Relaxed structures: R-3m Bi2Se3(0001) on P4/nmm PrOBr(001)

6 cells of Bi2Se3(0001) on 5 of PrOBr(001), with [1-210] along [100]; the film is strained by −1.1% and −4.8% in the plane and +3.1% along its normal. The learned potential PET-MAD placed the film on the substrate, for up to three pairs of terminations. DFT then relaxed up to 6 Å on each side of the interface, with the rest of the substrate held and the rest of the film rigid, and the same atoms of each slab alone.

The interface (36 Bi, 30 Br, 30 O, 30 Pr and 54 Se atoms), relaxed in r2SCAN+rVV10:
180
Lattice="4.1023 0 0 0 20.5114 0 0 0 64" pbc="T T F"
Br 2.051 0.002 6.596
Br 2.051 4.104 6.596
Br 2.051 8.207 6.596
Br 2.051 12.309 6.596
Br 2.051 16.411 6.596
Pr 0.004 2.05 8.199
Pr 0.004 6.153 8.199
Pr 0.004 10.255 8.199
Pr 0.004 14.357 8.199
Pr 0.004 18.459 8.199
O 0.007 0.002 9.414
O 2.056 2.052 9.412
O 0.007 4.104 9.414
O 2.056 6.154 9.412
O 0.007 8.206 9.414
O 2.056 10.256 9.412
O 0.007 12.309 9.414
O 2.056 14.359 9.412
O 0.007 16.411 9.414
O 2.056 18.461 9.412
Pr 2.051 0.002 10.632
Pr 2.051 4.105 10.632
Pr 2.051 8.207 10.632
Pr 2.051 12.309 10.632
Pr 2.051 16.411 10.632
Br 0 2.051 12.141
Br 0 6.153 12.141
Br 0 10.256 12.141
Br 0 14.358 12.141
Br 0 18.46 12.141
Br 2.051 0 14.153
Br 2.051 4.102 14.153
Br 2.051 8.205 14.153
Br 2.051 12.307 14.153
Br 2.051 16.409 14.153
Pr 0 2.051 15.645
Pr 0 6.153 15.645
Pr 0 10.256 15.645
Pr 0 14.358 15.645
Pr 0 18.46 15.645
O 0 0 16.831
O 2.051 2.051 16.831
O 0 4.102 16.831
O 2.051 6.153 16.831
O 0 8.205 16.831
O 2.051 10.256 16.831
O 0 12.307 16.831
O 2.051 14.358 16.831
O 0 16.409 16.831
O 2.051 18.46 16.831
Pr 2.051 0 18.016
Pr 2.051 4.102 18.016
Pr 2.051 8.205 18.016
Pr 2.051 12.307 18.016
Pr 2.051 16.409 18.016
Br 0 2.051 19.508
Br 0 6.153 19.508
Br 0 10.256 19.508
Br 0 14.358 19.508
Br 0 18.46 19.508
Br 2.051 0 21.52
Br 2.051 4.102 21.52
Br 2.051 8.205 21.52
Br 2.051 12.307 21.52
Br 2.051 16.409 21.52
Pr 4.1 2.058 23.01
Pr 0.002 6.157 23.018
Pr 0.003 10.252 23.017
Pr 4.1 14.351 23.009
Pr 0.007 18.46 23.004
O 0.003 0.005 24.192
O 2.046 2.056 24.198
O 4.101 4.106 24.204
O 2.055 6.155 24.205
O 0.004 8.204 24.203
O 2.055 10.254 24.204
O 4.101 12.303 24.203
O 2.046 14.353 24.197
O 0.004 16.405 24.192
O 2.063 18.46 24.189
Pr 2.056 0.003 25.372
Pr 2.049 4.106 25.389
Pr 2.056 8.205 25.394
Pr 2.049 12.304 25.388
Pr 2.056 16.407 25.371
Br 0.076 18.461 26.935
Br 4.042 2.067 26.971
Br 0.024 6.171 26.977
Br 0.028 10.237 26.976
Br 4.043 14.341 26.972
Se 1.243 8.187 30.241
Se 1.253 1.322 30.291
Se 3.265 4.737 30.272
Se 3.263 11.643 30.276
Se 1.254 15.056 30.291
Se 3.252 18.449 30.333
Bi 3.287 2.452 31.895
Bi 1.227 5.883 31.872
Bi 3.281 9.309 31.858
Bi 1.228 12.736 31.898
Bi 3.285 16.139 31.917
Bi 1.223 19.559 31.935
Se 3.268 0.147 33.902
Se 1.239 3.568 33.869
Se 3.274 6.985 33.852
Se 1.236 10.396 33.854
Se 3.273 13.811 33.888
Se 1.24 17.231 33.9
Bi 1.231 1.234 35.859
Bi 3.282 4.652 35.859
Bi 1.231 8.071 35.859
Bi 3.282 11.489 35.859
Bi 1.231 14.908 35.859
Bi 3.282 18.326 35.859
Se 3.281 2.353 37.48
Se 1.23 5.772 37.48
Se 3.281 9.19 37.48
Se 1.23 12.609 37.48
Se 3.281 16.027 37.48
Se 1.23 19.446 37.48
Se 3.286 0.15 40.294
Se 1.235 3.568 40.294
Se 3.286 6.987 40.294
Se 1.235 10.405 40.294
Se 3.286 13.824 40.294
Se 1.235 17.242 40.294
Bi 1.237 1.268 41.913
Bi 3.288 4.686 41.913
Bi 1.237 8.105 41.913
Bi 3.288 11.524 41.913
Bi 1.237 14.942 41.913
Bi 3.288 18.361 41.913
Se 3.285 2.389 43.901
Se 1.234 5.808 43.901
Se 3.285 9.226 43.901
Se 1.234 12.645 43.901
Se 3.285 16.064 43.901
Se 1.234 19.482 43.901
Bi 3.282 0.094 45.892
Bi 1.231 3.513 45.892
Bi 3.282 6.931 45.892
Bi 1.231 10.35 45.892
Bi 3.282 13.768 45.892
Bi 1.231 17.187 45.892
Se 1.23 1.213 47.513
Se 3.281 4.632 47.513
Se 1.23 8.05 47.513
Se 3.281 11.469 47.513
Se 1.23 14.888 47.513
Se 3.281 18.306 47.513
Se 3.286 2.429 50.327
Se 1.235 5.847 50.327
Se 3.286 9.266 50.327
Se 1.235 12.684 50.327
Se 3.286 16.103 50.327
Se 1.235 19.521 50.327
Bi 3.288 0.128 51.946
Bi 1.237 3.547 51.946
Bi 3.288 6.966 51.946
Bi 1.237 10.384 51.946
Bi 3.288 13.803 51.946
Bi 1.237 17.221 51.946
Se 1.238 1.225 53.913
Se 3.289 4.643 53.913
Se 1.238 8.062 53.913
Se 3.289 11.48 53.913
Se 1.238 14.899 53.913
Se 3.289 18.317 53.913
Bi 3.285 2.324 55.899
Bi 1.234 5.742 55.899
Bi 3.285 9.161 55.899
Bi 1.234 12.579 55.899
Bi 3.285 15.998 55.899
Bi 1.234 19.416 55.899
Se 3.286 0.018 57.503
Se 1.235 3.437 57.503
Se 3.286 6.855 57.503
Se 1.235 10.274 57.503
Se 3.286 13.693 57.503
Se 1.235 17.111 57.503

The strained slab of R-3m Bi2Se3(0001) alone (36 Bi and 54 Se atoms), relaxed in r2SCAN+rVV10:
90
Lattice="4.1023 0 0 0 20.5114 0 0 0 40.32" pbc="T T F"
Se 1.246 1.36 6.559
Se 3.3 4.776 6.558
Se 1.246 8.195 6.557
Se 3.296 11.612 6.56
Se 1.246 15.032 6.56
Se 3.297 18.449 6.56
Bi 3.296 2.47 8.162
Bi 1.247 5.888 8.161
Bi 3.296 9.306 8.161
Bi 1.244 12.724 8.161
Bi 3.295 16.144 8.163
Bi 1.244 19.563 8.161
Se 3.294 0.144 10.146
Se 1.245 3.562 10.147
Se 3.293 6.98 10.145
Se 1.244 10.399 10.145
Se 3.294 13.818 10.146
Se 1.243 17.236 10.146
Bi 1.24 1.233 12.118
Bi 3.291 4.652 12.118
Bi 1.24 8.07 12.118
Bi 3.291 11.489 12.118
Bi 1.24 14.907 12.118
Bi 3.291 18.326 12.118
Se 3.29 2.352 13.739
Se 1.238 5.771 13.739
Se 3.29 9.189 13.739
Se 1.238 12.608 13.739
Se 3.29 16.026 13.739
Se 1.238 19.445 13.739
Se 3.295 0.149 16.553
Se 1.244 3.567 16.553
Se 3.295 6.986 16.553
Se 1.244 10.405 16.553
Se 3.295 13.823 16.553
Se 1.244 17.242 16.553
Bi 1.246 1.267 18.172
Bi 3.297 4.686 18.172
Bi 1.246 8.104 18.172
Bi 3.297 11.523 18.172
Bi 1.246 14.941 18.172
Bi 3.297 18.36 18.172
Se 3.294 2.389 20.16
Se 1.242 5.807 20.16
Se 3.294 9.226 20.16
Se 1.242 12.644 20.16
Se 3.294 16.063 20.16
Se 1.242 19.481 20.16
Bi 3.291 0.093 22.151
Bi 1.24 3.512 22.151
Bi 3.291 6.931 22.151
Bi 1.24 10.349 22.151
Bi 3.291 13.768 22.151
Bi 1.24 17.186 22.151
Se 1.238 1.213 23.772
Se 3.29 4.631 23.772
Se 1.238 8.05 23.772
Se 3.29 11.468 23.772
Se 1.238 14.887 23.772
Se 3.29 18.305 23.772
Se 3.295 2.428 26.586
Se 1.244 5.847 26.586
Se 3.295 9.265 26.586
Se 1.244 12.684 26.586
Se 3.295 16.102 26.586
Se 1.244 19.521 26.586
Bi 3.297 0.128 28.205
Bi 1.246 3.546 28.205
Bi 3.297 6.965 28.205
Bi 1.246 10.383 28.205
Bi 3.297 13.802 28.205
Bi 1.246 17.221 28.205
Se 1.247 1.224 30.173
Se 3.298 4.642 30.173
Se 1.247 8.061 30.173
Se 3.298 11.479 30.173
Se 1.247 14.898 30.173
Se 3.298 18.317 30.173
Bi 3.294 2.323 32.158
Bi 1.243 5.741 32.158
Bi 3.294 9.16 32.158
Bi 1.243 12.579 32.158
Bi 3.294 15.997 32.158
Bi 1.243 19.416 32.158
Se 3.295 0.018 33.763
Se 1.244 3.436 33.763
Se 3.295 6.855 33.763
Se 1.244 10.273 33.763
Se 3.295 13.692 33.763
Se 1.244 17.11 33.763
